Relaxed structures: Fm-3m Al(100) on Fm-3m CsF(100)

9 cells of Al(100) on 4 of CsF(100), with [01-1] along [011]; the film is strained by −0.3% and −0.3% in the plane and +0.4% along its normal. The learned potential PET-MAD placed the film on the substrate, for up to three pairs of terminations. DFT then relaxed up to 6 Å on each side of the interface, with the rest of the substrate held and the rest of the film rigid, and the same atoms of each slab alone.

The interface (Al54Cs28F28), relaxed in r2SCAN+rVV10:
110
Lattice="8.4155 0 0 0 8.4155 0 0 0 46.08" pbc="T T F"
Cs 4.205 0.002 7.11
Cs 8.413 0.002 7.11
Cs 4.205 4.209 7.11
Cs 8.413 4.209 7.11
F 2.099 2.104 7.221
F 6.307 2.104 7.221
F 2.099 6.312 7.221
F 6.307 6.312 7.221
F 4.207 0.008 10.054
F 8.414 0.008 10.054
Cs 2.111 2.112 10.124
Cs 6.319 2.112 10.124
F 4.207 4.216 10.054
F 8.414 4.216 10.054
Cs 2.111 6.32 10.124
Cs 6.319 6.32 10.124
Cs 0 0 13.113
Cs 4.208 0 13.113
F 2.104 2.104 13.113
F 6.312 2.104 13.113
Cs 0 4.208 13.113
Cs 4.208 4.208 13.113
F 2.104 6.312 13.113
F 6.312 6.312 13.113
F 0 0 16.088
F 4.208 0 16.088
Cs 2.104 2.104 16.088
Cs 6.312 2.104 16.088
F 0 4.208 16.088
F 4.208 4.208 16.088
Cs 2.104 6.312 16.088
Cs 6.312 6.312 16.088
Cs 0 0 19.063
Cs 4.208 0 19.063
F 2.104 2.104 19.063
F 6.312 2.104 19.063
Cs 0 4.208 19.063
Cs 4.208 4.208 19.063
F 2.104 6.312 19.063
F 6.312 6.312 19.063
Cs 2.111 2.102 21.996
Cs 6.32 2.1 22.036
Cs 2.111 6.307 22.037
Cs 6.318 6.31 22.026
F 0.047 0.034 22.104
F 4.177 0.035 22.107
F 0.044 4.167 22.102
F 4.179 4.166 22.105
F 6.347 2.093 24.835
F 2.136 6.304 24.835
F 6.354 6.308 24.847
Cs 4.302 4.262 25.169
Cs 8.392 4.253 25.167
Cs 4.298 8.35 25.169
Cs 8.394 8.353 25.166
F 2.219 2.149 26.685
Al 2.236 2.159 28.448
Al 5.056 2.167 28.916
Al 7.838 2.167 28.924
Al 2.246 4.979 28.918
Al 5.056 4.978 28.938
Al 7.853 4.978 28.944
Al 2.246 7.761 28.924
Al 5.057 7.775 28.943
Al 7.853 7.774 28.95
Al 0.864 0.785 30.818
Al 3.629 0.785 30.817
Al 0.864 3.549 30.817
Al 3.629 3.55 30.816
Al 6.452 0.766 30.863
Al 6.452 3.57 30.861
Al 0.845 6.374 30.864
Al 3.649 6.374 30.862
Al 6.453 6.374 30.872
Al 2.247 2.167 32.739
Al 5.04 2.167 32.755
Al 7.868 2.168 32.755
Al 2.247 4.961 32.755
Al 5.042 4.962 32.755
Al 7.867 4.962 32.755
Al 2.247 7.788 32.755
Al 5.041 7.787 32.755
Al 7.867 7.788 32.755
Al 0.844 0.765 34.778
Al 3.649 0.765 34.778
Al 6.455 0.765 34.778
Al 0.844 3.57 34.778
Al 3.649 3.57 34.778
Al 6.455 3.57 34.778
Al 0.844 6.375 34.778
Al 3.649 6.375 34.778
Al 6.455 6.375 34.778
Al 2.244 2.166 36.796
Al 5.05 2.166 36.796
Al 7.855 2.166 36.796
Al 2.244 4.971 36.796
Al 5.05 4.971 36.796
Al 7.855 4.971 36.796
Al 2.244 7.776 36.796
Al 5.05 7.776 36.796
Al 7.855 7.776 36.796
Al 0.842 0.762 38.83
Al 3.647 0.762 38.83
Al 6.453 0.762 38.83
Al 0.842 3.567 38.83
Al 3.647 3.567 38.83
Al 6.453 3.567 38.83
Al 0.842 6.372 38.83
Al 3.647 6.372 38.83
Al 6.453 6.372 38.83

The strained slab of Fm-3m Al(100) alone (Al54), relaxed in r2SCAN+rVV10:
54
Lattice="8.4155 0 0 0 8.4155 0 0 0 24" pbc="T T F"
Al 2.253 2.172 7.122
Al 5.059 2.172 7.122
Al 7.864 2.172 7.122
Al 2.253 4.977 7.122
Al 5.059 4.977 7.122
Al 7.864 4.977 7.122
Al 2.253 7.782 7.122
Al 5.059 7.782 7.122
Al 7.864 7.782 7.122
Al 0.851 0.769 9.072
Al 3.656 0.769 9.072
Al 6.461 0.769 9.072
Al 0.851 3.575 9.072
Al 3.656 3.574 9.072
Al 6.461 3.575 9.072
Al 0.851 6.38 9.072
Al 3.656 6.38 9.072
Al 6.461 6.38 9.072
Al 2.254 2.172 10.983
Al 5.059 2.172 10.983
Al 7.864 2.172 10.983
Al 2.254 4.977 10.983
Al 5.059 4.977 10.983
Al 7.864 4.977 10.983
Al 2.254 7.782 10.983
Al 5.059 7.782 10.983
Al 7.864 7.782 10.983
Al 0.851 0.77 13.012
Al 3.656 0.77 13.012
Al 6.462 0.77 13.012
Al 0.851 3.575 13.012
Al 3.656 3.575 13.012
Al 6.462 3.575 13.012
Al 0.851 6.38 13.012
Al 3.656 6.38 13.012
Al 6.462 6.38 13.012
Al 2.252 2.171 15.03
Al 5.057 2.171 15.03
Al 7.862 2.171 15.03
Al 2.252 4.976 15.03
Al 5.057 4.976 15.03
Al 7.862 4.976 15.03
Al 2.252 7.781 15.03
Al 5.057 7.781 15.03
Al 7.862 7.781 15.03
Al 0.849 0.767 17.063
Al 3.654 0.767 17.063
Al 6.46 0.767 17.063
Al 0.849 3.572 17.063
Al 3.654 3.572 17.063
Al 6.46 3.572 17.063
Al 0.849 6.377 17.063
Al 3.654 6.377 17.063
Al 6.46 6.377 17.063
